Relaxed structures: P213 RuSi(110) on F-43m YPtSb(110)

1 cell of RuSi(110) on 1 of YPtSb(110), with [001] along [1-10]; the film is strained by −1.2% and −1.2% in the plane and +1.1% along its normal. The learned potential PET-MAD placed the film on the substrate, for up to three pairs of terminations. DFT then relaxed up to 6 Å on each side of the interface, with the rest of the substrate held and the rest of the film rigid, and the same atoms of each slab alone.

The interface (10 Pt, 28 Ru, 10 Sb, 28 Si and 10 Y atoms), relaxed in r2SCAN+rVV10:
86
Lattice="4.6425 0 0 0 6.5655 0 0 0 60.48" pbc="T T F"
Sb 2.32 6.561 7.6
Y 2.323 3.272 7.7
Pt 0.002 4.957 7.895
Y 0 0.022 10.024
Pt 2.319 1.679 10.004
Sb 4.642 3.266 10.03
Sb 2.321 0 12.342
Y 2.321 3.283 12.342
Pt 0 4.924 12.342
Y 0 0 14.663
Pt 2.321 1.641 14.663
Sb 0 3.283 14.663
Sb 2.321 0 16.984
Y 2.321 3.283 16.984
Pt 0 4.924 16.984
Y 0 0 19.306
Pt 2.321 1.641 19.306
Sb 0 3.283 19.306
Sb 2.321 0 21.627
Y 2.321 3.283 21.627
Pt 0 4.924 21.627
Y 0 0 23.948
Pt 2.321 1.641 23.948
Sb 0 3.283 23.948
Pt 4.635 4.928 26.22
Y 2.298 3.252 26.277
Sb 2.339 6.55 26.301
Sb 4.591 3.232 28.436
Y 0.053 0.019 28.648
Pt 2.366 1.634 28.756
Si 2.445 5.326 30.173
Ru 0.17 4.624 30.651
Si 1.525 2.668 30.78
Ru 3.762 2.123 31.4
Ru 1.466 0.445 31.476
Si 3.894 6.458 32.185
Ru 2.524 4.482 32.364
Si 0.065 3.71 32.932
Si 2.408 2.046 33.368
Ru 0.192 1.297 33.941
Si 1.567 5.947 33.977
Ru 3.752 5.36 34.777
Ru 1.431 3.703 34.862
Ru 2.524 1.201 35.646
Si 3.888 3.126 35.639
Si 0.082 0.436 36.226
Si 2.4 5.346 36.731
Si 1.571 2.654 37.316
Ru 0.201 4.577 37.308
Ru 3.75 2.071 38.121
Ru 1.427 0.426 38.196
Ru 2.524 4.483 39.007
Si 3.888 6.409 38.999
Si 0.082 3.718 39.586
Si 2.4 2.064 40.091
Ru 0.201 1.294 40.668
Si 1.571 5.937 40.676
Ru 3.75 5.354 41.481
Ru 1.427 3.709 41.556
Ru 2.524 1.201 42.367
Si 3.888 3.126 42.359
Si 0.082 0.436 42.946
Si 2.4 5.346 43.451
Si 1.571 2.654 44.036
Ru 0.201 4.577 44.028
Ru 3.75 2.071 44.841
Ru 1.427 0.426 44.916
Ru 2.524 4.483 45.727
Si 3.888 6.409 45.719
Si 0.082 3.718 46.306
Si 2.4 2.064 46.811
Ru 0.201 1.294 47.388
Si 1.571 5.937 47.397
Ru 3.763 5.359 48.172
Ru 1.435 3.702 48.263
Ru 2.505 1.195 49.074
Si 3.896 3.099 49.078
Si 0.101 0.479 49.677
Si 2.429 5.307 50.133
Ru 0.217 4.624 50.653
Si 1.588 2.615 50.911
Ru 3.852 2.085 51.477
Ru 1.503 0.343 51.623
Si 3.854 6.379 52.24
Ru 2.495 4.405 52.37
Si 0.153 3.819 52.89

The strained slab of P213 RuSi(110) alone (28 Ru and 28 Si atoms), relaxed in r2SCAN+rVV10:
56
Lattice="4.6425 0 0 0 6.5655 0 0 0 35.84" pbc="T T F"
Si 2.477 5.278 6.532
Si 1.529 2.694 7.108
Ru 0.172 4.639 7.088
Ru 3.799 2.154 7.83
Ru 1.513 0.453 7.971
Si 3.883 6.449 8.507
Ru 2.518 4.478 8.802
Si 0.096 3.768 9.293
Si 2.388 2.062 9.74
Ru 0.17 1.297 10.357
Si 1.568 5.977 10.369
Ru 3.742 5.363 11.196
Ru 1.411 3.708 11.277
Ru 2.503 1.204 12.05
Si 3.867 3.13 12.042
Si 0.061 0.439 12.629
Si 2.379 5.35 13.135
Si 1.55 2.657 13.72
Ru 0.18 4.58 13.711
Ru 3.729 2.075 14.525
Ru 1.405 0.43 14.6
Ru 2.503 4.487 15.41
Si 3.867 6.412 15.402
Si 0.061 3.722 15.989
Si 2.379 2.067 16.495
Ru 0.18 1.297 17.072
Si 1.55 5.94 17.08
Ru 3.729 5.357 17.885
Ru 1.405 3.713 17.96
Ru 2.503 1.204 18.77
Si 3.867 3.13 18.763
Si 0.061 0.439 19.349
Si 2.379 5.35 19.855
Si 1.55 2.657 20.44
Ru 0.18 4.58 20.432
Ru 3.729 2.075 21.245
Ru 1.405 0.43 21.32
Ru 2.503 4.487 22.13
Si 3.867 6.412 22.123
Si 0.061 3.722 22.71
Si 2.379 2.067 23.215
Ru 0.18 1.297 23.792
Si 1.55 5.94 23.8
Ru 3.742 5.362 24.576
Ru 1.414 3.705 24.666
Ru 2.484 1.198 25.478
Si 3.875 3.102 25.481
Si 0.08 0.482 26.08
Si 2.408 5.311 26.536
Ru 0.196 4.627 27.057
Si 1.567 2.619 27.315
Ru 3.831 2.088 27.88
Ru 1.482 0.346 28.026
Si 3.833 6.382 28.644
Ru 2.474 4.408 28.773
Si 0.132 3.823 29.294
